Relaxed structures: BaPtAs2O8

One point defect at a time was put into BaPtAs2O8: O vacancy (site 2 of 3); O vacancy (site 3 of 3); Ar interstitial. The perfect cell has 36 atoms. Its lattice was held, and the atoms relaxed.

BaPtAs2O8 (C2/m), relaxed in r2SCAN+D3(BJ):
{"group": "C2/m", "cell": {"a": 8.078, "b": 5.424, "c": 7.846, "beta": 95.59}, "sites": [["As", "4i", 0.1243, 0.5, 0.3043], ["Ba", "2a", 0, 0, 0], ["O", "4i", 0.1858, 0.5, 0.1086], ["O", "4i", 0.2463, 0, 0.5134], ["O", "8j", 0.0036, 0.2466, 0.6904], ["Pt", "2c", 0, 0, 0.5]]}

A neutral O vacancy (site 2 of 3) in BaPtAs2O8 (C2/m), 36-atom cell, relaxed in HSE06:
35
Lattice="-0.5545 0 7.8926 8.2268 0 -0.0474 -4.1134 8.1289 0.0237" pbc="T T T"
Ba 4.242 2.834 0.016
Ba 0.129 5.295 0.04
O 5.479 0 0.827
O 1.587 2.822 0.862
O -2.526 5.306 0.886
As 4.952 0 2.41
O -0.054 1.324 2.376
As 0.938 2.73 2.389
As 5.052 5.399 2.366
O 4.059 6.805 2.353
O 3.964 1.396 2.474
O -0.13 4.062 2.5
O 3.984 4.067 2.476
O -0.149 6.733 2.498
O 6.013 0 3.697
O 1.857 2.732 3.793
O -2.256 5.397 3.816
Pt -0.217 0 3.859
O 1.734 0 4.008
Pt 3.814 2.702 3.968
Pt -0.3 5.427 3.991
O 5.787 2.687 4.099
O 1.674 5.442 4.122
O 3.746 6.81 5.33
O -0.368 1.319 5.353
O 3.593 1.385 5.437
O 3.662 4.052 5.437
As 2.69 5.462 5.449
As -1.424 2.667 5.472
O -0.451 4.077 5.461
O -0.52 6.744 5.461
As 2.481 0 5.571
O 6.228 2.565 6.982
O 2.115 5.564 7.006
Ba 7.351 0 7.781

A neutral O vacancy (site 2 of 3) in BaPtAs2O8 (C2/m), 36-atom cell, relaxed in PBEsol:
35
Lattice="-0.5782 0 7.8111 8.1405 0 -0.0775 -4.0702 8.1503 0.0388" pbc="T T T"
Ba 4.208 2.84 0.009
Ba 0.138 5.31 0.048
O 5.381 0 0.76
O 1.561 2.852 0.813
O -2.509 5.298 0.852
O -0.101 1.318 2.31
As 4.979 5.411 2.316
O 3.97 6.832 2.272
As 4.862 0 2.363
O 3.859 1.413 2.405
As 0.909 2.739 2.354
O 3.874 4.08 2.416
O -0.211 6.738 2.443
O -0.196 4.071 2.455
O 5.903 0 3.694
Pt -0.229 0 3.811
O 1.791 2.741 3.809
O -2.28 5.41 3.847
O 1.737 0 3.911
Pt 3.761 2.712 3.917
O 5.746 2.697 3.971
Pt -0.309 5.438 3.955
O 1.676 5.453 4.009
O -0.333 1.31 5.326
O 3.737 6.841 5.288
O 3.58 1.392 5.404
As -1.408 2.674 5.424
O -0.409 4.092 5.437
O 3.661 4.058 5.399
As 2.662 5.477 5.385
O -0.49 6.758 5.443
As 2.445 0 5.513
O 6.154 2.57 6.919
O 2.084 5.581 6.958
Ba 7.217 0 7.652

A neutral O vacancy (site 2 of 3) in BaPtAs2O8 (C2/m), 36-atom cell, relaxed in r2SCAN:
35
Lattice="-0.6039 0 7.8645 8.1527 0 -0.104 -4.0764 8.1551 0.052" pbc="T T T"
Ba 4.196 2.836 -0.018
Ba 0.12 5.319 0.034
O 5.407 0 0.775
O 1.528 2.799 0.834
O -2.548 5.356 0.886
As 4.958 5.425 2.317
O 3.946 6.826 2.313
As 4.865 0 2.36
O -0.13 1.329 2.365
O 3.866 1.398 2.408
As 0.882 2.73 2.369
O 3.887 4.084 2.411
O -0.189 4.071 2.463
O -0.21 6.757 2.459
O 5.888 0 3.689
O 1.784 2.737 3.795
O -2.292 5.418 3.847
Pt -0.252 0 3.863
Pt 3.76 2.71 3.917
O 1.718 0 3.968
O 5.75 2.7 3.997
Pt -0.316 5.445 3.969
O 1.674 5.455 4.049
O 3.71 6.832 5.323
O -0.366 1.323 5.375
O 3.58 1.384 5.405
O -0.42 4.087 5.45
O 3.656 4.068 5.398
As 2.657 5.469 5.413
As 2.461 0 5.54
As -1.42 2.687 5.465
O -0.496 6.771 5.457
O 6.145 2.614 6.921
O 2.069 5.541 6.973
Ba 7.254 0 7.704

A neutral O vacancy (site 2 of 3) in BaPtAs2O8 (C2/m), 36-atom cell, relaxed in r2SCAN+D3(BJ):
35
Lattice="-0.6311 0 7.8204 8.0773 0 -0.1373 -4.0387 8.1355 0.0687" pbc="T T T"
Ba 4.153 2.821 -0.039
Ba 0.114 5.315 0.03
O 5.34 0 0.736
O 1.489 2.774 0.81
O -2.549 5.362 0.879
As 4.793 0 2.318
As 0.844 2.72 2.345
As 4.882 5.416 2.277
O 3.864 6.809 2.283
O -0.174 1.326 2.352
O 3.793 1.395 2.364
O -0.221 4.063 2.436
O 3.817 4.072 2.367
O -0.245 6.741 2.433
O 5.799 0 3.66
O 1.738 2.729 3.774
O -2.3 5.406 3.843
Pt -0.27 0 3.85
O 1.699 0 3.935
Pt 3.712 2.703 3.874
O 5.7 2.694 3.935
Pt -0.326 5.432 3.943
O 1.661 5.442 4.004
O 3.678 6.816 5.295
O -0.361 1.32 5.363
O 3.557 1.38 5.365
As -1.41 2.684 5.446
O -0.404 4.078 5.424
O 3.634 4.058 5.355
As 2.629 5.451 5.377
O -0.482 6.755 5.433
As 2.437 0 5.507
O 6.072 2.623 6.865
O 2.034 5.512 6.933
Ba 7.169 0 7.632

A neutral O vacancy (site 3 of 3) in BaPtAs2O8 (C2/m), 36-atom cell, relaxed in HSE06:
35
Lattice="-0.5545 0 7.8926 8.2268 0 -0.0474 -4.1134 8.1289 0.0237" pbc="T T T"
Ba -4.089 8.124 0.071
O 1.467 2.708 0.863
O -2.536 5.61 0.886
O 1.198 7.424 1.16
As 0.88 2.78 2.415
O 4.14 4.008 2.359
O -0.012 4.259 2.417
As 5.057 5.471 2.362
O 3.956 1.145 2.519
O -0.176 1.421 2.512
O 3.97 6.798 2.477
As 0.695 7.741 2.713
O 1.901 2.747 3.743
O -2.165 5.546 3.749
O 5.967 0.038 3.855
Pt 7.928 0.03 3.924
Pt 3.88 2.671 3.854
Pt -0.193 5.631 3.89
O 5.833 2.709 4.01
O 1.674 0.062 4.09
O 1.768 5.476 4.059
O -0.426 4.078 5.343
O 3.811 4.093 5.256
O 3.666 1.436 5.383
As 2.74 5.415 5.42
O 3.714 6.83 5.428
As 2.62 0.078 5.473
O -0.456 1.34 5.453
As -1.463 2.738 5.458
O -0.453 6.84 5.457
O 6.099 2.738 6.937
O 2.005 0.148 7.004
O 2.126 5.297 6.954
Ba 3.46 2.719 7.836
Ba -0.515 5.295 7.791

A neutral O vacancy (site 3 of 3) in BaPtAs2O8 (C2/m), 36-atom cell, relaxed in PBEsol:
35
Lattice="-0.5782 0 7.8111 8.1405 0 -0.0775 -4.0702 8.1503 0.0388" pbc="T T T"
Ba -4.064 8.138 0.088
O 1.42 2.73 0.814
O -2.5 5.663 0.873
O 1.2 7.45 1.114
O 4.04 4.017 2.275
As 4.981 5.491 2.321
O 3.887 1.18 2.416
O -0.231 1.4 2.449
As 0.836 2.781 2.386
O -0.088 4.268 2.377
O 3.859 6.819 2.416
As 0.655 7.758 2.672
O 1.84 2.747 3.754
Pt 3.829 2.678 3.78
O -2.198 5.547 3.799
Pt 7.824 0.027 3.854
O 5.857 0.053 3.857
O 5.796 2.725 3.874
O 1.762 5.485 3.947
Pt -0.217 5.638 3.857
O 1.67 0.058 3.976
O 3.8 4.088 5.21
O 3.677 1.429 5.313
O -0.381 4.089 5.307
As 2.584 0.078 5.408
O -0.427 1.339 5.429
As -1.457 2.747 5.408
As 2.705 5.421 5.358
O -0.44 6.837 5.449
O 3.695 6.853 5.39
O 6.011 2.76 6.87
O 2.089 5.3 6.909
O 1.967 0.189 6.953
Ba 3.372 2.706 7.725
Ba -0.533 5.3 7.724

A neutral O vacancy (site 3 of 3) in BaPtAs2O8 (C2/m), 36-atom cell, relaxed in r2SCAN:
35
Lattice="-0.6039 0 7.8645 8.1527 0 -0.104 -4.0764 8.1551 0.052" pbc="T T T"
Ba 4.041 8.148 -0.021
O 1.437 2.721 0.841
O -2.551 5.597 0.894
O 1.194 7.503 1.128
O 4.014 4.03 2.321
As 4.961 5.482 2.319
As 0.829 2.784 2.392
O -0.085 4.258 2.386
O 3.876 6.822 2.41
O 3.874 1.174 2.451
O -0.238 1.421 2.468
As 0.649 7.783 2.681
O 5.859 0.048 3.837
Pt 7.834 0.029 3.843
O 1.814 2.747 3.758
Pt 3.807 2.68 3.824
O -2.207 5.549 3.789
O 5.78 2.727 3.926
Pt -0.219 5.647 3.862
O 1.669 0.056 4.021
O 1.761 5.487 3.988
O -0.405 4.091 5.336
O 3.759 4.092 5.26
As 2.58 0.065 5.44
O -0.434 1.347 5.444
O 3.64 1.425 5.361
As -1.451 2.748 5.447
As 2.698 5.438 5.387
O 3.701 6.844 5.385
O -0.441 6.855 5.453
O 6.041 2.741 6.878
O 2.07 5.365 6.924
O 1.96 0.12 6.976
Ba 3.39 2.715 7.795
Ba -0.585 5.33 7.764

A neutral O vacancy (site 3 of 3) in BaPtAs2O8 (C2/m), 36-atom cell, relaxed in r2SCAN+D3(BJ):
35
Lattice="-0.6311 0 7.8204 8.0773 0 -0.1373 -4.0387 8.1355 0.0687" pbc="T T T"
Ba 3.974 8.13 -0.048
O 1.41 2.717 0.82
O -2.547 5.572 0.89
O 1.175 7.509 1.103
O 3.93 4.023 2.29
As 4.884 5.466 2.278
O 3.804 1.178 2.41
O -0.274 1.415 2.438
As 0.793 2.775 2.365
O -0.125 4.244 2.363
O 3.807 6.809 2.364
As 0.614 7.768 2.654
O 1.761 2.737 3.743
O 5.776 0.046 3.805
Pt 3.751 2.673 3.791
O -2.219 5.533 3.788
Pt -0.234 5.633 3.837
Pt -0.331 0.029 3.919
O 5.722 2.721 3.869
O 1.744 5.471 3.943
O 1.654 0.052 3.975
O 3.719 4.075 5.235
O 3.607 1.419 5.327
O -0.398 4.089 5.314
O 3.677 6.827 5.34
As 2.549 0.06 5.405
O -0.419 1.346 5.415
As -1.438 2.742 5.425
As 2.667 5.428 5.352
O -0.429 6.837 5.429
O 5.979 2.727 6.822
O 1.926 0.106 6.939
O 2.032 5.374 6.886
Ba 3.335 2.694 7.746
Ba -0.619 5.328 7.722

A neutral Ar interstitial in BaPtAs2O8 (C2/m), 36-atom cell, relaxed in HSE06:
37
Lattice="-0.5545 0 7.8926 8.2268 0 -0.0474 -4.1134 8.1289 0.0237" pbc="T T T"
Ba 0.322 0 0.206
O 1.501 2.55 0.876
O -2.613 5.579 0.9
O 5.829 0 1.033
As 5.029 0 2.447
O 3.965 1.351 2.425
As 0.888 2.685 2.41
O 4.05 4.021 2.37
O -0.064 4.107 2.393
As 5.002 5.444 2.387
O -0.149 6.778 2.449
O 3.926 6.767 2.534
O -0.187 1.362 2.558
O 1.882 2.747 3.754
O -2.232 5.382 3.778
O 5.921 0 3.861
Pt 3.842 2.714 3.863
Pt -0.271 5.415 3.887
Pt 7.892 0 3.962
O 5.813 2.679 4.043
O 1.623 0 4.054
O 1.7 5.45 4.067
O 3.558 1.426 5.331
O -0.368 4.072 5.336
O 3.745 4.057 5.312
As 2.613 0 5.401
As 2.664 5.376 5.443
O -0.555 6.703 5.354
O 3.694 6.756 5.436
O -0.42 1.373 5.46
As -1.449 2.753 5.466
Ar 5.517 0 6.46
O 6.146 2.934 6.939
O 2.123 0 6.981
O 2.032 5.195 6.962
Ba 3.528 2.75 7.812
Ba -0.585 5.379 7.836

A neutral Ar interstitial in BaPtAs2O8 (C2/m), 36-atom cell, relaxed in PBEsol:
37
Lattice="-0.5782 0 7.8111 8.1405 0 -0.0775 -4.0702 8.1503 0.0388" pbc="T T T"
Ba 0.351 0 0.209
O 1.474 2.556 0.826
O -2.596 5.594 0.865
O 5.723 0 0.962
O 3.949 4.026 2.297
O -0.121 4.124 2.335
As 4.923 5.459 2.335
As 4.928 0 2.394
O 3.84 1.361 2.359
As 0.852 2.691 2.374
O -0.23 6.79 2.398
O -0.254 1.359 2.496
O 3.817 6.791 2.457
O 5.808 0 3.838
Pt 3.783 2.726 3.809
O 1.812 2.759 3.769
O -2.258 5.391 3.808
Pt -0.287 5.424 3.848
O 1.617 0 3.94
Pt 7.791 0 3.884
O 5.768 2.681 3.923
O 1.697 5.469 3.962
As 2.579 0 5.336
O 3.537 1.445 5.292
O -0.329 4.085 5.315
O 3.742 4.065 5.276
O -0.533 6.705 5.331
O -0.376 1.369 5.428
As -1.436 2.757 5.425
As 2.634 5.393 5.386
O 3.694 6.782 5.389
Ar 5.484 0 6.366
O 2.115 0 6.941
O 6.069 2.934 6.883
O 1.999 5.216 6.922
Ba 3.472 2.742 7.72
Ba -0.598 5.408 7.759

A neutral Ar interstitial in BaPtAs2O8 (C2/m), 36-atom cell, relaxed in r2SCAN:
37
Lattice="-0.6039 0 7.8645 8.1527 0 -0.104 -4.0764 8.1551 0.052" pbc="T T T"
Ba 0.365 0 0.21
O 1.465 2.587 0.853
O -2.611 5.568 0.905
O 5.675 0 0.951
O 3.938 4.038 2.318
As 4.91 5.454 2.335
As 4.906 0 2.388
O 3.836 1.355 2.376
As 0.833 2.701 2.387
O -0.138 4.117 2.37
O -0.241 6.8 2.428
O -0.251 1.369 2.51
O 3.825 6.786 2.458
O 5.803 0 3.806
Pt 3.771 2.726 3.828
O 1.795 2.759 3.766
O -2.281 5.396 3.818
Pt 7.791 0 3.874
Pt -0.306 5.429 3.88
O 1.607 0 3.983
O 5.762 2.684 3.964
O 1.685 5.471 4.016
O 3.516 1.434 5.307
O -0.356 4.085 5.348
O 3.721 4.07 5.297
As 2.57 0 5.362
O -0.392 1.377 5.446
As 2.638 5.399 5.413
O -0.56 6.721 5.359
O 3.684 6.778 5.394
As -1.439 2.757 5.465
Ar 5.48 0 6.381
O 6.088 2.916 6.892
O 2.011 5.239 6.944
O 2.099 0 6.955
Ba 3.482 2.737 7.77
Ba -0.595 5.418 7.822

A neutral Ar interstitial in BaPtAs2O8 (C2/m), 36-atom cell, relaxed in r2SCAN+D3(BJ):
37
Lattice="-0.6311 0 7.8204 8.0773 0 -0.1373 -4.0387 8.1355 0.0687" pbc="T T T"
Ba 0.395 0 0.212
O 1.436 2.597 0.83
O 5.569 0 0.897
O -2.602 5.538 0.899
As 4.815 0 2.342
O 3.748 1.354 2.34
O 3.854 4.029 2.282
As 4.833 5.437 2.292
As 0.795 2.699 2.36
O -0.184 4.106 2.35
O -0.291 6.781 2.408
O 3.753 6.771 2.408
O -0.286 1.364 2.477
O 1.742 2.755 3.749
O 5.715 0 3.755
Pt 7.701 0 3.81
Pt 3.714 2.722 3.793
O -2.297 5.381 3.817
O 1.589 0 3.937
O 5.704 2.676 3.912
Pt -0.325 5.414 3.861
O 1.665 5.46 3.981
As 2.538 0 5.325
O 3.479 1.434 5.271
O -0.35 4.078 5.333
O 3.689 4.058 5.265
O -0.56 6.701 5.34
O 3.662 6.764 5.349
O -0.377 1.371 5.418
As -1.426 2.746 5.449
As 2.612 5.389 5.381
Ar 5.437 0 6.315
O 6.028 2.898 6.843
O 2.078 0 6.92
O 1.989 5.238 6.911
Ba 3.436 2.724 7.717
Ba -0.603 5.412 7.786
